Relaxed structures from a DFT study of HfBr4 adsorbed on Co(0001), with a full layer of H in fcc hollows

They can include metastable forms and reference structures, such as a clean host or a free molecule. Learned potentials proposed many of the starting structures, and made any amorphous part.

A slab (Br4Co64H16Hf, net moment 115.7 μB), relaxed in r2SCAN+rVV10 with the first 32 atoms held:
85
Lattice="9.8533 0 0 -4.9267 8.5332 0 0 0 28" pbc="T T F"
Co 0 1.422 5
Co 2.463 1.422 5
Co 4.927 1.422 5
Co 7.39 1.422 5
Co -1.232 3.555 5
Co 1.232 3.555 5
Co 3.695 3.555 5
Co 6.158 3.555 5
Co -2.463 5.689 5
Co 0 5.689 5
Co 2.463 5.689 5
Co 4.927 5.689 5
Co -3.695 7.822 5
Co -1.232 7.822 5
Co 1.232 7.822 5
Co 3.695 7.822 5
Co 1.232 0.711 7.001
Co 3.695 0.711 7.001
Co 6.158 0.711 7.001
Co 8.622 0.711 7.001
Co 0 2.844 7.001
Co 2.463 2.844 7.001
Co 4.927 2.844 7.001
Co 7.39 2.844 7.001
Co -1.232 4.978 7.001
Co 1.232 4.978 7.001
Co 3.695 4.978 7.001
Co 6.158 4.978 7.001
Co -2.463 7.111 7.001
Co 0 7.111 7.001
Co 2.463 7.111 7.001
Co 4.927 7.111 7.001
Co -0.023 1.436 9.051
Co 2.44 1.437 9.051
Co 4.904 1.436 9.054
Co 7.366 1.437 9.053
Co -1.255 3.57 9.054
Co 1.209 3.57 9.054
Co 3.673 3.57 9.053
Co 6.135 3.569 9.054
Co -2.486 5.702 9.053
Co -0.023 5.702 9.055
Co 2.44 5.703 9.055
Co 4.904 5.702 9.054
Co -3.718 7.836 9.051
Co -1.254 7.835 9.053
Co 1.209 7.836 9.055
Co 3.671 7.835 9.054
Co 1.209 0.725 11.035
Co 3.671 0.722 11.026
Co 6.14 0.725 11.042
Co 8.597 0.72 11.031
Co -0.018 2.857 11.026
Co 2.439 2.862 11.033
Co 4.909 2.861 11.035
Co 7.362 2.861 11.036
Co -1.257 4.994 11.043
Co 1.213 4.991 11.038
Co 3.672 4.988 11.042
Co 6.137 4.985 11.035
Co -2.48 7.124 11.03
Co -0.023 7.122 11.039
Co 2.44 7.127 11.039
Co 4.903 7.128 11.027
H 8.595 2.142 11.938
H 3.675 2.153 11.941
H 6.146 6.407 11.938
H -0.014 0.026 11.957
H 2.428 0.007 11.954
H 4.913 0.01 11.955
H 7.373 0.011 11.972
H 1.225 2.134 11.956
H 6.138 2.143 11.97
H -0.021 4.283 11.955
H 2.443 4.275 11.972
H 4.907 4.282 11.969
H 7.374 4.277 11.972
H -1.251 6.414 11.972
H 1.213 6.411 11.965
H 3.672 6.409 11.956
Br 3.549 0.952 14.912
Br -0.153 2.518 14.915
Br 5.268 7.061 14.912
Hf 1.246 0.665 15.696
Br 1.248 0.661 18.139

A slab (Br4Co64H16Hf, net moment 115.7 μB), relaxed in r2SCAN+rVV10 with the first 32 atoms held:
85
Lattice="9.8533 0 0 -4.9267 8.5332 0 0 0 28" pbc="T T F"
Co 0 1.422 5
Co 2.463 1.422 5
Co 4.927 1.422 5
Co 7.39 1.422 5
Co -1.232 3.555 5
Co 1.232 3.555 5
Co 3.695 3.555 5
Co 6.158 3.555 5
Co -2.463 5.689 5
Co 0 5.689 5
Co 2.463 5.689 5
Co 4.927 5.689 5
Co -3.695 7.822 5
Co -1.232 7.822 5
Co 1.232 7.822 5
Co 3.695 7.822 5
Co 1.232 0.711 7.001
Co 3.695 0.711 7.001
Co 6.158 0.711 7.001
Co 8.622 0.711 7.001
Co 0 2.844 7.001
Co 2.463 2.844 7.001
Co 4.927 2.844 7.001
Co 7.39 2.844 7.001
Co -1.232 4.978 7.001
Co 1.232 4.978 7.001
Co 3.695 4.978 7.001
Co 6.158 4.978 7.001
Co -2.463 7.111 7.001
Co 0 7.111 7.001
Co 2.463 7.111 7.001
Co 4.927 7.111 7.001
Co -0.024 1.436 9.052
Co 2.439 1.436 9.052
Co 4.903 1.437 9.055
Co 7.365 1.437 9.055
Co -1.257 3.568 9.055
Co 1.207 3.57 9.053
Co 3.672 3.569 9.054
Co 6.134 3.569 9.055
Co -2.488 5.703 9.052
Co -0.024 5.702 9.053
Co 2.439 5.703 9.053
Co 4.902 5.703 9.053
Co -3.719 7.836 9.053
Co -1.256 7.836 9.052
Co 1.208 7.838 9.055
Co 3.671 7.836 9.053
Co 1.21 0.717 11.03
Co 3.67 0.725 11.04
Co 6.135 0.723 11.039
Co 8.596 0.726 11.04
Co -0.03 2.863 11.032
Co 2.446 2.862 11.028
Co 4.902 2.859 11.041
Co 7.367 2.858 11.039
Co -1.253 4.983 11.03
Co 1.207 4.992 11.047
Co 3.671 4.984 11.031
Co 6.134 4.991 11.041
Co -2.494 7.129 11.031
Co -0.016 7.127 11.028
Co 2.433 7.127 11.033
Co 4.908 7.127 11.03
H 1.21 2.148 11.925
H -1.251 6.41 11.925
H 3.669 6.409 11.932
H 2.448 0.014 11.967
H 4.902 0.012 11.963
H 7.374 0.01 11.968
H 9.828 0.019 11.959
H 3.674 2.142 11.966
H 6.137 2.145 11.963
H 8.604 2.142 11.967
H -0.017 4.279 11.973
H 2.44 4.28 11.968
H 4.908 4.282 11.968
H 7.368 4.282 11.965
H 1.212 6.409 11.972
H 6.142 6.405 11.964
Br 1.372 1.742 14.927
Br -1.536 6.801 14.931
Br 4.299 6.79 14.918
Hf -3.551 7.955 15.711
Br -3.559 7.954 18.154

A slab (Br4Co64H16Hf, net moment 115.7 μB), relaxed in r2SCAN+rVV10 with the first 32 atoms held:
85
Lattice="9.8533 0 0 -4.9267 8.5332 0 0 0 28" pbc="T T F"
Co 0 1.422 5
Co 2.463 1.422 5
Co 4.927 1.422 5
Co 7.39 1.422 5
Co -1.232 3.555 5
Co 1.232 3.555 5
Co 3.695 3.555 5
Co 6.158 3.555 5
Co -2.463 5.689 5
Co 0 5.689 5
Co 2.463 5.689 5
Co 4.927 5.689 5
Co -3.695 7.822 5
Co -1.232 7.822 5
Co 1.232 7.822 5
Co 3.695 7.822 5
Co 1.232 0.711 7.001
Co 3.695 0.711 7.001
Co 6.158 0.711 7.001
Co 8.622 0.711 7.001
Co 0 2.844 7.001
Co 2.463 2.844 7.001
Co 4.927 2.844 7.001
Co 7.39 2.844 7.001
Co -1.232 4.978 7.001
Co 1.232 4.978 7.001
Co 3.695 4.978 7.001
Co 6.158 4.978 7.001
Co -2.463 7.111 7.001
Co 0 7.111 7.001
Co 2.463 7.111 7.001
Co 4.927 7.111 7.001
Co -0.024 1.436 9.054
Co 2.438 1.437 9.055
Co 4.903 1.437 9.053
Co 7.367 1.437 9.054
Co -1.256 3.569 9.054
Co 1.207 3.569 9.052
Co 3.67 3.569 9.055
Co 6.134 3.57 9.055
Co -2.489 5.704 9.054
Co -0.025 5.702 9.051
Co 2.44 5.703 9.053
Co 4.902 5.703 9.055
Co -3.72 7.837 9.054
Co -1.256 7.836 9.051
Co 1.207 7.837 9.052
Co 3.671 7.836 9.053
Co 1.206 0.726 11.039
Co 3.667 0.727 11.027
Co 6.139 0.729 11.029
Co 8.599 0.727 11.038
Co -0.022 2.852 11.034
Co 2.438 2.861 11.042
Co 4.904 2.858 11.038
Co 7.366 2.857 11.041
Co -1.26 4.994 11.026
Co 1.214 4.994 11.032
Co 3.672 4.986 11.033
Co 6.134 4.993 11.042
Co -2.489 7.125 11.037
Co -0.02 7.119 11.032
Co 2.432 7.126 11.033
Co 4.909 7.126 11.034
H 4.912 0.005 11.933
H -0.015 4.275 11.935
H 3.68 6.41 11.939
H 2.439 0.009 11.958
H 7.37 0.019 11.956
H 9.829 0.01 11.966
H 1.212 2.145 11.97
H 3.675 2.15 11.959
H 6.134 2.143 11.968
H 8.602 2.148 11.967
H 2.44 4.282 11.969
H 4.907 4.278 11.966
H 7.366 4.277 11.962
H -1.248 6.425 11.955
H 1.198 6.408 11.969
H 6.139 6.411 11.971
Br 4.165 0.504 14.931
Br -0.76 5.018 14.931
Br 2.72 7.033 14.92
Hf 0.402 7.028 15.711
Br 0.411 7.027 18.154

A slab (Br4Co64H16Hf, net moment 98.7 μB), relaxed in rev-vdW-DF2 with the first 32 atoms held:
85
Lattice="9.8918 0 0 -4.9459 8.5665 0 0 0 28.1092" pbc="T T F"
Co 0 1.428 5.019
Co 2.473 1.428 5.019
Co 4.946 1.428 5.019
Co 7.419 1.428 5.019
Co -1.237 3.569 5.019
Co 1.237 3.569 5.019
Co 3.709 3.569 5.019
Co 6.182 3.569 5.019
Co -2.473 5.711 5.019
Co 0 5.711 5.019
Co 2.473 5.711 5.019
Co 4.946 5.711 5.019
Co -3.709 7.853 5.019
Co -1.237 7.853 5.019
Co 1.237 7.853 5.019
Co 3.709 7.853 5.019
Co 1.237 0.714 7.028
Co 3.709 0.714 7.028
Co 6.182 0.714 7.028
Co 8.656 0.714 7.028
Co 0 2.855 7.028
Co 2.473 2.855 7.028
Co 4.946 2.855 7.028
Co 7.419 2.855 7.028
Co -1.237 4.997 7.028
Co 1.237 4.997 7.028
Co 3.709 4.997 7.028
Co 6.182 4.997 7.028
Co -2.473 7.139 7.028
Co 0 7.139 7.028
Co 2.473 7.139 7.028
Co 4.946 7.139 7.028
Co -0.001 1.428 9.047
Co 2.472 1.428 9.048
Co 4.945 1.428 9.05
Co 7.417 1.428 9.048
Co -1.238 3.57 9.047
Co 1.235 3.57 9.047
Co 3.709 3.57 9.047
Co 6.18 3.57 9.048
Co -2.474 5.712 9.047
Co -0.001 5.712 9.047
Co 2.472 5.712 9.047
Co 4.945 5.712 9.047
Co -3.711 7.853 9.047
Co -1.238 7.854 9.048
Co 1.235 7.854 9.048
Co 3.709 7.853 9.047
Co 1.235 0.714 11.028
Co 3.707 0.715 11.032
Co 6.181 0.715 11.032
Co 8.653 0.714 11.028
Co -0.002 2.858 11.027
Co 2.472 2.856 11.027
Co 4.944 2.857 11.032
Co 7.416 2.856 11.027
Co -1.237 4.997 11.027
Co 1.233 4.998 11.027
Co 3.709 4.998 11.028
Co 6.179 4.998 11.028
Co -2.476 7.141 11.028
Co -0.002 7.141 11.027
Co 2.471 7.141 11.028
Co 4.944 7.14 11.032
H 1.235 2.145 11.945
H 8.646 2.144 11.946
H 2.47 4.283 11.945
H 7.412 4.283 11.945
H -1.239 6.431 11.945
H 1.229 6.431 11.946
H 2.467 0.003 11.955
H 4.941 0.001 11.955
H 7.415 0.002 11.955
H 9.887 0.004 11.952
H 3.703 2.146 11.955
H 6.179 2.146 11.955
H -0.005 4.286 11.953
H 4.941 4.287 11.955
H 3.703 6.427 11.952
H 6.178 6.427 11.953
Br 0.021 1.958 14.954
Br -1.994 5.446 14.952
Br 2.035 5.446 14.954
Hf 0.02 4.284 15.754
Br 0.019 4.285 18.208

A slab (Br4Co64H16Hf, net moment 100.5 μB), relaxed in vdW-DF2 with the first 32 atoms held:
85
Lattice="10.2031 0 0 -5.1016 8.8362 0 0 0 28.994" pbc="T T F"
Co 0 1.472 5.178
Co 2.55 1.472 5.178
Co 5.102 1.472 5.178
Co 7.652 1.472 5.178
Co -1.276 3.681 5.178
Co 1.276 3.681 5.178
Co 3.826 3.681 5.178
Co 6.377 3.681 5.178
Co -2.55 5.891 5.178
Co 0 5.891 5.178
Co 2.55 5.891 5.178
Co 5.102 5.891 5.178
Co -3.826 8.1 5.178
Co -1.276 8.1 5.178
Co 1.276 8.1 5.178
Co 3.826 8.1 5.178
Co 1.276 0.736 7.25
Co 3.826 0.736 7.25
Co 6.377 0.736 7.25
Co 8.928 0.736 7.25
Co 0 2.945 7.25
Co 2.55 2.945 7.25
Co 5.102 2.945 7.25
Co 7.652 2.945 7.25
Co -1.276 5.155 7.25
Co 1.276 5.155 7.25
Co 3.826 5.155 7.25
Co 6.377 5.155 7.25
Co -2.55 7.363 7.25
Co 0 7.363 7.25
Co 2.55 7.363 7.25
Co 5.102 7.363 7.25
Co -0.002 1.473 9.332
Co 2.549 1.473 9.333
Co 5.099 1.474 9.335
Co 7.649 1.473 9.333
Co -1.278 3.683 9.331
Co 1.274 3.683 9.331
Co 3.825 3.683 9.333
Co 6.374 3.683 9.333
Co -2.554 5.892 9.332
Co -0.002 5.893 9.331
Co 2.549 5.892 9.332
Co 5.099 5.893 9.333
Co -3.829 8.101 9.333
Co -1.278 8.102 9.333
Co 1.273 8.102 9.333
Co 3.824 8.101 9.333
Co 1.272 0.737 11.378
Co 3.822 0.738 11.383
Co 6.373 0.738 11.383
Co 8.923 0.737 11.378
Co -0.004 2.949 11.374
Co 2.548 2.947 11.377
Co 5.097 2.948 11.383
Co 7.647 2.947 11.377
Co -1.278 5.156 11.374
Co 1.27 5.156 11.374
Co 3.824 5.157 11.378
Co 6.371 5.157 11.378
Co -2.556 7.367 11.378
Co -0.004 7.367 11.377
Co 2.548 7.367 11.378
Co 5.098 7.365 11.384
H 2.542 0.004 12.275
H 5.094 0.002 12.275
H 7.645 0.004 12.275
H 10.195 0.006 12.273
H 1.269 2.214 12.263
H 3.817 2.214 12.275
H 6.371 2.214 12.275
H 8.918 2.214 12.263
H -0.008 4.422 12.27
H 2.543 4.42 12.263
H 5.094 4.423 12.275
H 7.644 4.42 12.263
H -1.282 6.633 12.264
H 1.266 6.633 12.264
H 3.817 6.631 12.273
H 6.37 6.631 12.273
Br -0.008 2.029 15.42
Br -2.062 5.577 15.42
Br 2.037 5.581 15.421
Hf -0.011 4.395 16.242
Br -0.011 4.394 18.743
